Relaxed structures from a DFT study of antisite disorder in Al3Sc (Pm-3m); long-range order parameter 0.90, where 1 is ordered and 0 random

They can include metastable forms, forms that only their symmetry keeps from distorting, and reference structures, such as a clean host or a free molecule. Many lattices were held, and may come from another functional. Learned potentials proposed many of the starting structures, and made any amorphous part.

A periodic cell (156 Al and 52 Sc atoms), relaxed in PBEsol with the lattice free:
208
Lattice="0.0025 8.1801 -12.2723 0.0068 12.2693 8.181 16.3594 0.0078 0.0019" pbc="T T T"
Al 16.351 8.203 -12.244
Al 2.021 8.172 -10.229
Al 6.136 8.196 -10.237
Al 10.228 8.201 -10.226
Al 14.35 8.194 -10.24
Al 0.013 10.188 -10.24
Al 4.088 10.216 -10.235
Al 12.271 10.234 -10.247
Al 8.186 10.251 -10.243
Sc 10.227 6.129 -8.171
Al 6.163 6.153 -8.173
Al 14.312 6.204 -8.177
Sc 4.138 8.195 -8.173
Sc 12.293 8.247 -8.182
Al 16.352 8.187 -8.217
Sc 8.135 8.252 -8.18
Al 2.018 10.191 -8.2
Al 10.231 10.235 -8.187
Al 14.364 10.217 -8.196
Al 6.126 10.255 -8.182
Sc 0.004 12.296 -8.195
Sc 4.089 12.269 -8.213
Sc 8.192 12.274 -8.188
Sc 12.274 12.27 -8.204
Al 6.142 14.323 -8.167
Al 2.027 6.192 -8.142
Al 0.005 6.192 -6.153
Al 2.023 8.184 -6.169
Al 14.351 8.202 -6.16
Al 0.01 10.179 -6.187
Al 4.082 10.216 -6.158
Al 2.037 12.265 -6.163
Al 14.323 12.267 -6.154
Al 16.357 14.299 -6.156
Al 6.152 16.383 -6.153
Al 10.239 16.368 -6.161
Al 14.3 16.353 -6.154
Al 2.036 4.118 -6.148
Al 6.148 4.085 -6.09
Al 14.324 4.127 -6.097
Al 8.171 6.136 -6.129
Al 12.292 6.147 -6.14
Al 4.084 6.161 -6.12
Al 6.132 8.192 -6.119
Al 10.234 8.202 -6.137
Al 8.185 10.236 -6.133
Al 12.286 10.234 -6.136
Al 6.134 12.255 -6.137
Al 10.244 12.269 -6.148
Al 4.076 14.297 -6.142
Al 8.207 14.305 -6.133
Al 12.28 14.308 -6.148
Al 2.037 16.359 -6.139
Sc 16.305 16.319 -4.162
Sc 4.086 4.112 -4.074
Sc 8.184 4.121 -4.073
Sc 12.275 4.107 -4.057
Al 6.142 6.148 -4.077
Al 10.226 6.149 -4.099
Al 2.059 6.158 -4.087
Al 14.307 6.161 -4.084
Sc 0.004 8.174 -4.057
Sc 4.099 8.191 -4.084
Sc 8.177 8.192 -4.104
Sc 12.276 8.191 -4.085
Al 2.027 10.198 -4.096
Al 6.144 10.227 -4.082
Al 10.241 10.204 -4.087
Al 14.325 10.222 -4.098
Sc 4.04 12.188 -4.092
Sc 8.242 12.213 -4.081
Sc 0.005 12.264 -4.1
Sc 12.268 12.254 -4.093
Al 2.07 14.326 -4.092
Sc 6.152 14.311 -4.1
Al 10.23 14.315 -4.091
Al 14.302 14.296 -4.109
Sc 4.099 16.435 -4.148
Sc 8.243 16.416 -4.104
Sc 12.277 16.369 -4.109
Al 6.167 18.424 -4.095
Al 10.242 18.431 -4.078
Al 1.996 18.461 -4.128
Al 14.334 18.452 -4.092
Sc 0.01 4.145 -4.028
Al 8.18 2.025 -2.087
Al 16.355 10.215 -2.061
Al 14.308 12.265 -2.059
Al 8.215 14.303 -2.06
Al 12.281 14.3 -2.058
Al 6.126 16.378 -2.061
Al 14.338 16.358 -2.075
Sc 2.001 16.507 -2.057
Al 16.328 18.481 -2.068
Al 0.005 2.006 -2
Al 4.09 2.041 -2.048
Al 12.275 2.044 -2.043
Al 2.06 4.093 -2.024
Al 6.147 4.095 -2.042
Al 10.213 4.101 -2.038
Al 14.31 4.099 -2.022
Al 0.009 6.147 -2.03
Al 4.101 6.147 -2.028
Al 8.181 6.175 -2.001
Al 12.259 6.154 -2.027
Al 2.056 8.175 -2.042
Al 6.165 8.177 -2.003
Al 10.202 8.181 -2.009
Al 14.309 8.19 -2.043
Al 4.102 10.202 -2.022
Al 8.188 10.181 -1.997
Al 12.268 10.218 -2.037
Al 6.133 12.245 -2.035
Al 2.051 12.266 -2.04
Al 10.239 12.262 -2.026
Al 0.01 14.316 -2.038
Al 4.058 14.332 -2.046
Al 10.252 16.348 -2.03
Al 4.142 18.44 -2.031
Al 8.182 18.422 -2.036
Al 12.292 18.425 -2.045
Sc 4.128 0.012 -0.01
Sc 8.18 0.02 0.012
Sc 12.24 0.022 -0.01
Al 2.023 2.016 0.011
Al 14.344 2.028 0.008
Al 6.143 2.053 -0.013
Al 10.22 2.057 -0.005
Sc 0.005 4.127 -0.012
Sc 4.097 4.077 0.001
Sc 8.183 4.075 -0.005
Sc 12.266 4.089 -0.001
Al 2.058 6.134 0.008
Al 14.308 6.14 0.005
Al 6.166 6.165 -0.001
Al 10.197 6.168 0.003
Sc 4.078 8.182 0.016
Al 8.184 8.189 0.019
Sc 12.286 8.191 0.007
Sc 16.36 8.183 0.002
Al 2.06 10.207 0.004
Al 6.176 10.192 0.013
Al 10.195 10.202 0.011
Al 14.3 10.218 0.002
Sc 4.098 12.248 0.017
Sc 16.359 12.205 -0.044
Sc 8.196 12.294 -0.016
Sc 12.266 12.265 0.005
Al 2.052 14.332 -0.026
Al 6.131 14.278 -0.01
Al 10.237 14.316 0.005
Al 14.326 14.279 -0.028
Sc 8.131 16.295 0.009
Sc 12.339 16.305 -0.002
Sc 16.306 16.393 0.017
Sc 4.169 16.374 0.066
Al 2.032 4.089 2.037
Al 6.144 4.103 2.032
Al 10.22 4.109 2.029
Al 14.332 4.093 2.037
Al 4.097 6.142 2.038
Al 12.27 6.145 2.037
Al 16.359 6.142 2.046
Al 8.183 6.164 2.012
Al 6.177 8.177 2.028
Al 10.196 8.181 2.026
Al 14.31 8.176 2.05
Al 12.269 10.223 2.049
Al 14.315 12.241 2.047
Al 2.048 12.252 2.044
Al 2.051 8.17 2.051
Al 4.098 10.214 2.054
Al 8.186 10.225 2.052
Al 16.362 10.22 2.052
Al 6.181 12.263 2.077
Al 10.201 12.267 2.078
Al 4.081 14.301 2.064
Al 8.19 14.275 2.098
Al 12.296 14.301 2.074
Sc 16.339 14.317 2.059
Al 10.237 16.337 2.058
Al 2.05 6.128 4.084
Al 10.23 6.141 4.088
Al 14.31 6.133 4.082
Sc 8.191 8.149 4.111
Sc 4.082 8.184 4.091
Sc 12.276 8.179 4.088
Sc 16.36 8.176 4.092
Al 2.051 10.218 4.093
Al 6.178 10.248 4.086
Al 10.198 10.249 4.084
Al 14.308 10.216 4.093
Sc 16.364 12.226 4.114
Sc 4.081 12.26 4.086
Al 8.192 12.261 4.08
Sc 12.293 12.256 4.101
Al 2.043 14.313 4.117
Al 6.169 14.289 4.101
Al 10.211 14.291 4.092
Al 14.335 14.319 4.141
Al 12.266 10.236 6.132
Al 4.104 10.256 6.11
Al 8.193 10.267 6.09
Al 6.173 12.284 6.091
Al 10.208 12.279 6.101
Al 16.352 10.264 6.172
Al 2.029 12.271 6.179
Al 14.345 12.275 6.187

A periodic cell (156 Al and 52 Sc atoms), relaxed in PBEsol with the lattice free:
208
Lattice="-12.2638 -8.1875 -4.0908 -8.1696 4.093 12.255 -4.0896 12.2798 -8.1736" pbc="T T T"
Al -14.287 4.105 -10.237
Al -12.238 6.132 -10.205
Al -14.29 2.025 -8.197
Sc -16.291 4.03 -8.167
Sc -12.283 4.093 -8.169
Al -14.302 6.138 -8.176
Al -10.173 6.085 -8.171
Sc -12.258 8.178 -8.177
Sc -8.176 8.204 -8.18
Al -6.131 10.226 -8.178
Al -10.188 0 -6.156
Al -10.182 4.078 -6.163
Al -8.182 6.087 -6.169
Al -12.24 -2.051 -6.138
Al -14.3 -0.022 -6.126
Al -16.347 2.037 -6.119
Al -12.248 2.042 -6.143
Al -18.39 4.069 -6.143
Al -14.289 4.086 -6.115
Al -16.329 6.134 -6.145
Al -12.243 6.125 -6.134
Al -14.289 8.189 -6.12
Al -10.212 8.169 -6.141
Al -6.158 8.172 -6.128
Al -8.192 10.216 -6.134
Al -4.114 10.215 -6.149
Al -6.15 12.258 -6.116
Sc -4.157 4.082 -4.155
Al -14.3 -2.039 -4.073
Al -10.187 -2.029 -4.093
Sc -16.343 0.007 -4.095
Sc -12.239 0.013 -4.096
Sc -8.172 0.003 -4.057
Al -18.385 2.037 -4.094
Al -14.298 2.041 -4.084
Al -10.198 2.048 -4.093
Al -6.156 2.029 -4.091
Sc -16.333 4.084 -4.081
Sc -12.247 4.075 -4.091
Sc -8.167 4.091 -4.057
Al -18.383 6.128 -4.116
Al -14.289 6.133 -4.104
Al -10.21 6.124 -4.095
Al -6.154 6.141 -4.089
Sc -16.335 8.177 -4.095
Sc -12.249 8.175 -4.098
Sc -8.183 8.184 -4.086
Sc -4.105 8.184 -4.081
Al -14.302 10.221 -4.096
Al -10.239 10.211 -4.088
Al -6.138 10.233 -4.085
Sc -8.243 12.218 -4.085
Sc -12.196 -4.077 -4.042
Al -18.381 4.086 -2.063
Al -16.335 6.143 -2.071
Al -12.251 6.137 -2.052
Al -18.382 8.195 -2.08
Al -14.294 8.183 -2.054
Al -16.345 10.232 -2.062
Al -8.195 14.307 -2.052
Al -12.228 -6.139 -2.026
Al -10.187 -4.085 -2.043
Al -14.308 -4.039 -2.031
Al -16.351 -2.009 -2.01
Al -12.262 -2.018 -2.042
Al -8.162 -2.05 -2.048
Al -18.374 0.009 -2.022
Al -14.31 0.01 -2.015
Al -10.211 0.014 -2.05
Al -6.13 -0.002 -2.049
Al -16.335 2.038 -2.022
Al -8.178 2.046 -2.043
Al -4.114 2.049 -2.048
Al -12.261 2.056 -2.034
Al -14.294 4.087 -2.041
Al -10.217 4.096 -2.046
Al -6.125 4.093 -2.045
Sc -2.049 4.087 -2.042
Al -20.411 6.125 -2.043
Al -8.182 6.145 -2.046
Al -4.11 6.134 -2.041
Al -10.222 8.177 -2.048
Al -6.136 8.178 -2.037
Al -12.268 10.223 -2.046
Al -8.186 10.219 -2.032
Al -10.236 12.264 -2.032
Sc -16.348 4.154 -0.055
Sc -16.352 8.181 -0.051
Sc -14.298 -6.135 -0.018
Sc -16.415 -4.09 -0.02
Sc -12.197 -4.032 0.005
Al -6.135 -2.058 -0.009
Al -14.352 -2.006 0.008
Al -10.203 -2.033 0.006
Al -16.384 0.02 -0.03
Sc -12.218 0.013 -0.018
Sc -8.183 -0.003 -0.011
Sc -4.1 -0.028 -0.008
Sc -0.053 0.055 -0.01
Al -14.339 2.044 -0.007
Al -6.147 2.032 -0.001
Al -18.345 2.056 -0.011
Al -10.221 2.064 0.007
Al -2.071 2.065 0.04
Sc -20.377 4.05 -0.004
Sc -12.26 4.119 0.004
Sc -8.167 4.105 -0.008
Sc -22.489 6.138 -0.018
Al -18.384 6.145 -0.009
Al -14.305 6.15 -0.011
Al -10.212 6.144 -0.002
Al -6.136 6.164 0.01
Sc -20.359 8.233 -0.009
Sc -12.26 8.177 -0.004
Sc -8.18 8.185 -0.003
Al -18.364 10.242 -0.011
Al -14.317 10.218 -0.01
Al -10.223 10.225 0.005
Sc -12.28 12.262 -0.002
Sc -8.169 12.263 0.001
Al -10.23 14.311 0.015
Sc -4.156 4.101 0.058
Al -14.307 -4.077 2.04
Al -8.168 -2.052 2.041
Al -18.267 0.026 2.023
Al -10.219 0.006 2.04
Al -6.149 -0.017 2.031
Al -12.294 2.039 2.043
Al -8.18 2.049 2.035
Al -20.426 2.063 2.042
Al -22.483 4.062 2.025
Al -10.215 4.1 2.034
Al -20.416 6.142 2.042
Al -12.253 6.152 2.049
Al -10.211 8.183 2.037
Al -12.274 10.207 2.029
Al -8.158 10.221 2.041
Al -18.372 12.273 2.035
Al -14.333 12.263 2.021
Al -10.223 12.254 2.044
Al -12.29 14.318 2.041
Al -16.394 -2.059 2.062
Al -12.302 -2.002 2.059
Sc -14.508 0.048 2.082
Al -4.124 2.02 2.051
Al -16.378 2.155 2.062
Al -18.349 4.118 2.058
Al -14.327 4.109 2.055
Al -6.163 4.096 2.054
Al -16.333 6.145 2.075
Al -8.17 6.153 2.055
Al -18.344 8.178 2.073
Al -14.333 8.175 2.055
Al -16.346 10.185 2.06
Sc -20.36 0.005 4.02
Sc -16.357 -4.15 4.093
Al -18.36 -2.058 4.083
Al -14.339 -2.023 4.074
Al -16.427 0.042 4.132
Sc -12.201 0.007 4.116
Sc -8.187 -0.003 4.082
Al -6.144 2.034 4.089
Al -18.35 2.108 4.093
Al -14.35 2.094 4.092
Al -10.216 2.057 4.075
Sc -20.446 4.094 4.08
Al -16.343 4.113 4.08
Sc -12.225 4.11 4.071
Sc -8.181 4.088 4.089
Al -18.348 6.122 4.079
Al -14.336 6.132 4.067
Al -10.209 6.143 4.079
Al -6.127 6.155 4.094
Al -16.347 8.13 4.079
Sc -12.226 8.192 4.085
Sc -8.179 8.204 4.106
Al -14.366 10.164 4.072
Al -10.215 10.251 4.082
Sc -12.335 12.207 4.072
Al -18.393 -4.068 6.125
Al -20.402 -2.026 6.096
Al -16.327 -2.027 6.079
Al -18.366 0.014 6.103
Al -14.324 0.018 6.06
Al -10.209 -0.006 6.135
Al -8.187 2.037 6.131
Al -16.336 2.091 6.098
Al -12.264 2.064 6.107
Al -14.328 4.086 6.087
Al -10.218 4.1 6.127
Al -6.133 4.083 6.139
Al -16.337 6.12 6.084
Al -12.262 6.128 6.098
Al -8.167 6.133 6.118
Al -14.352 8.164 6.075
Al -10.208 8.185 6.144
Al -12.275 10.227 6.122
Sc -12.267 0.004 8.148
Sc -12.282 4.086 8.15
Al -10.217 6.145 8.143
Al -10.217 10.224 8.143
Al -18.368 -2.061 8.172
Sc -16.326 -0.011 8.181
Al -10.224 2.044 8.167
Al -14.311 2.051 8.163
Sc -8.173 4.085 8.154
Al -12.271 2.038 10.194
Al -10.23 4.116 10.191

A periodic cell (156 Al and 52 Sc atoms), relaxed in PBEsol with the lattice free:
208
Lattice="-4.0916 12.2695 0.0051 0.0065 -0.0046 -16.3589 -16.3571 -4.0867 0.0054" pbc="T T T"
Al -0.044 0 -16.351
Sc -16.375 0.034 -16.35
Sc -8.194 -0.01 -16.34
Al -6.076 2.018 -16.331
Al -2.023 1.994 -16.343
Al -18.374 2.08 -16.344
Sc -16.352 4.101 -16.311
Sc -12.264 4.08 -16.343
Sc -8.22 4.105 -16.29
Sc -4.003 4.137 -16.289
Al -10.23 6.143 -16.348
Al -6.128 6.137 -16.319
Sc -4.087 8.142 -16.33
Sc -8.179 8.157 -16.336
Al -10.179 10.257 -16.348
Al -16.334 -2.072 -14.33
Sc -12.313 -2.071 -14.339
Al -8.188 -2.043 -14.314
Al -14.313 0.02 -14.311
Al -10.235 -0.001 -14.301
Al -6.086 0.004 -14.343
Al -2.046 -0.003 -14.341
Al -16.35 2.048 -14.296
Al -12.271 2.034 -14.304
Al -8.173 2.027 -14.304
Al -4.067 2.006 -14.322
Al -18.413 4.102 -14.304
Al -14.304 4.091 -14.305
Al -10.228 4.092 -14.287
Al -6.118 4.085 -14.318
Al -2.019 4.088 -14.294
Al -12.269 6.132 -14.304
Al -8.178 6.147 -14.29
Al -4.079 6.146 -14.284
Al -16.357 6.157 -14.309
Al -18.442 8.157 -14.346
Al -14.322 8.165 -14.304
Al -10.213 8.189 -14.307
Al -6.136 8.178 -14.315
Al -8.172 10.261 -14.338
Al -4.097 10.251 -14.34
Al -10.233 -2.047 -12.268
Sc -16.363 0 -12.258
Sc -8.165 -0.001 -12.261
Al -18.395 2.05 -12.259
Al -10.211 2.048 -12.257
Al -6.121 2.037 -12.268
Al -2.043 2.033 -12.267
Al -14.322 2.052 -12.267
Sc -16.358 4.112 -12.272
Sc -12.265 4.085 -12.26
Sc -8.164 4.082 -12.272
Sc -4.076 4.084 -12.269
Al -18.42 6.139 -12.267
Al -14.293 6.133 -12.266
Al -10.217 6.131 -12.26
Al -6.133 6.136 -12.265
Sc -12.253 8.183 -12.268
Sc -8.173 8.188 -12.267
Sc -4.101 8.189 -12.264
Al -10.213 10.228 -12.269
Al -6.137 10.24 -12.267
Al -14.317 -2.051 -12.247
Sc -12.272 0.045 -12.211
Sc -4.086 -0.002 -12.234
Sc -0.006 -0.004 -12.241
Sc -16.36 8.125 -12.203
Al -16.351 -2.046 -10.217
Al -12.266 -2.047 -10.23
Al -8.18 -2.047 -10.229
Al -14.327 -0.001 -10.214
Al -10.213 0.003 -10.216
Al -6.132 0.003 -10.225
Al -2.042 -0.004 -10.22
Al -16.366 2.045 -10.226
Al -8.171 2.049 -10.22
Al -4.079 2.043 -10.227
Al -12.261 2.057 -10.206
Al -18.387 4.092 -10.231
Al -14.303 4.093 -10.224
Al -10.215 4.088 -10.219
Al -6.131 4.095 -10.224
Al -2.034 4.091 -10.225
Al -16.35 6.131 -10.209
Al -12.258 6.135 -10.222
Al -8.169 6.132 -10.223
Al -4.088 6.132 -10.226
Al -18.41 8.18 -10.209
Al -14.297 8.173 -10.217
Al -10.224 8.181 -10.228
Al -6.152 8.174 -10.23
Al -8.184 10.22 -10.226
Al -4.095 10.236 -10.239
Sc -4.087 8.228 -8.266
Al -14.317 -2.052 -8.178
Al -10.22 -2.046 -8.171
Sc -16.355 0 -8.176
Sc -12.275 -0.002 -8.187
Sc -8.168 -0.008 -8.194
Sc -4.084 -0.011 -8.182
Al -14.315 2.046 -8.163
Al -10.22 2.045 -8.155
Al -6.131 2.045 -8.175
Al -2.033 2.035 -8.18
Al -18.4 2.063 -8.188
Sc -16.335 4.088 -8.22
Sc -12.278 4.095 -8.185
Sc -8.165 4.104 -8.177
Sc -4.077 4.069 -8.209
Al -18.377 6.126 -8.178
Al -14.318 6.137 -8.171
Al -10.226 6.134 -8.182
Al -6.107 6.16 -8.159
Sc -16.356 8.179 -8.18
Sc -12.271 8.176 -8.179
Sc -8.195 8.183 -8.196
Al -10.226 10.219 -8.181
Al -6.147 10.218 -8.184
Sc -4.08 12.239 -8.165
Al -12.275 -2.057 -6.15
Al -6.129 -0.008 -6.151
Al -4.077 2.032 -6.155
Al -16.353 -2.059 -6.146
Al -14.326 -0.013 -6.142
Al -10.226 -0.034 -6.135
Al -2.039 -0.027 -6.14
Al -12.303 2.041 -6.121
Al -8.151 2.027 -6.14
Al -16.378 2.064 -6.117
Al -18.343 4.147 -6.095
Al -14.361 4.093 -6.109
Al -10.241 4.108 -6.146
Al -6.095 4.12 -6.118
Al -2.031 4.078 -6.141
Al -16.36 6.113 -6.108
Al -12.28 6.141 -6.14
Al -8.168 6.163 -6.145
Al -18.388 8.163 -6.116
Al -14.319 8.183 -6.131
Al -10.228 8.183 -6.144
Al -6.123 8.193 -6.105
Al -4.085 10.135 -6.108
Al -12.266 10.212 -6.146
Al -8.17 10.205 -6.134
Sc -4.004 6.273 -6.028
Al -14.341 -2.079 -4.082
Al -10.215 -2.04 -4.09
Sc -16.35 -0.055 -4.083
Sc -12.343 -0.08 -4.07
Sc -8.113 -0.071 -4.093
Sc -4.089 -0.007 -4.127
Sc -0.002 -0.002 -4.138
Sc -10.237 2.027 -4.12
Al -6.145 2.042 -4.104
Al -2.026 1.997 -4.098
Al -14.351 2.071 -4.09
Sc -4.011 4.003 -4.095
Al -16.365 4.1 -4.072
Sc -12.298 4.147 -4.093
Sc -8.192 4.124 -4.119
Al -18.374 6.111 -4.071
Al -14.362 6.119 -4.093
Al -10.237 6.143 -4.08
Al -6.108 6.183 -4.075
Sc -16.358 8.216 -4.076
Sc -12.264 8.188 -4.082
Sc -8.221 8.195 -4.071
Al -10.201 10.215 -4.082
Al -6.118 10.205 -4.077
Al -18.341 2.101 -4.04
Al -4.049 8.243 -4
Al -10.208 -0.017 -2.054
Al -16.371 2.078 -2.058
Al -12.304 2.069 -2.075
Al -14.364 4.089 -2.07
Al -16.372 6.093 -2.083
Al -4.054 6.161 -2.092
Al -14.307 8.168 -2.052
Al -16.361 -2.093 -2.008
Al -12.285 -2.066 -2.001
Al -14.361 0 -2.033
Al -6.082 0.008 -1.996
Al -2.034 -0.013 -2.022
Al -8.173 2.047 -2.031
Al -4.048 1.998 -1.992
Al -18.38 4.099 -2.043
Al -10.222 4.096 -2.044
Sc -6.076 4.09 -2.015
Al -2.028 4.083 -2.03
Al -12.274 6.138 -2.035
Al -8.178 6.142 -2.03
Al -18.47 8.153 -2.017
Al -10.218 8.181 -2.019
Al -6.128 8.177 -2.038
Al -12.268 10.217 -2.016
Al -4.104 10.242 -2.017
Al -8.17 10.253 -2.005
Sc -12.286 0.065 -0.055
Sc -16.337 8.095 -0.064
Al -14.362 -2.087 -0.014
Al -10.237 -2.053 -0.015
Al -4.049 0.001 0.003
Al -10.218 2.048 -0.01
Al -14.336 2.064 -0.001
Al -18.469 6.149 -0.006
Al -14.306 6.116 0.001
Sc -12.272 8.172 0.005
Al -6.142 10.266 0
